Relaxed crystal structures

KNaO (I4122), relaxed in r2SCAN:
{"group": "I4_122", "cell": {"a": 5.802, "c": 13.108}, "sites": [["K", "8c", 0, 0, 0.1256], ["Na", "8c", 0, 0, 0.3863], ["O", "8d", 0.2787, 0.2787, 0]]}

KNaO (Fddd), relaxed in r2SCAN:
{"group": "Fddd", "origin": 1, "cell": {"a": 8.447, "b": 8.479, "c": 11.93}, "sites": [["K", "16g", 0, 0, 0.1255], ["Na", "16g", 0, 0, 0.3814], ["O", "16e", 0.2738, 0, 0]]}

KNaO (C2/m), relaxed in r2SCAN:
{"group": "C2/m", "cell": {"a": 5.957, "b": 17.89, "c": 5.954, "beta": 90.58}, "sites": [["K", "4g", 0, 0.0804, 0], ["K", "4g", 0, 0.2522, 0], ["K", "4h", 0, 0.2495, 0.5], ["Na", "4g", 0, 0.4217, 0], ["Na", "4h", 0, 0.0789, 0.5], ["Na", "4h", 0, 0.4217, 0.5], ["O", "4i", 0.2669, 0, 0.2686], ["O", "8j", 0.263, 0.1568, 0.7428]]}

KNaO (P4/nmm), relaxed in r2SCAN:
{"group": "P4/nmm", "origin": 2, "cell": {"a": 4.2, "c": 5.924}, "sites": [["Na", "2a", 0.75, 0.25, 0], ["K", "2b", 0.75, 0.25, 0.5], ["O", "2c", 0.25, 0.25, 0.2174]]}

Rb2K4O3 (C2/m), relaxed in r2SCAN:
{"group": "I2/m", "cell": {"a": 13.852, "b": 4.578, "c": 6.502, "beta": 90.13}, "sites": [["Rb", "4i", 0.1636, 0, 0.2606], ["K", "4i", 0.5037, 0, 0.2511], ["K", "4i", 0.8325, 0, 0.2395], ["O", "2a", 0, 0, 0], ["O", "4i", 0.3373, 0, 0.9819]]}

K2Be2O3 (I213), relaxed in r2SCAN:
{"group": "I2_13", "cell": {"a": 7.519}, "sites": [["K", "8a", 0.4765, 0.4765, 0.4765], ["Be", "8a", 0.1745, 0.1745, 0.1745], ["O", "12b", 0.2547, 0, 0.25]]}

Rb2K4O3 (C2/m), relaxed in r2SCAN:
{"group": "C2/m", "cell": {"a": 6.51, "b": 19.503, "c": 6.499, "beta": 90.05}, "sites": [["Rb", "4g", 0, 0.0839, 0], ["K", "4g", 0, 0.252, 0], ["Rb", "4h", 0, 0.2497, 0.5], ["K", "4g", 0, 0.4179, 0], ["K", "4h", 0, 0.0822, 0.5], ["K", "4h", 0, 0.4175, 0.5], ["O", "4i", 0.2567, 0, 0.2643], ["O", "8j", 0.2563, 0.1655, 0.7571]]}

Rb2K4O3 (Cmcm), relaxed in r2SCAN:
{"group": "Cmcm", "cell": {"a": 19.485, "b": 6.493, "c": 6.516}, "sites": [["Rb", "8e", 0.0854, 0, 0], ["K", "8e", 0.252, 0, 0], ["K", "8e", 0.4165, 0, 0], ["O", "4c", 0, 0.2669, 0.25], ["O", "8g", 0.1693, 0.7415, 0.25]]}
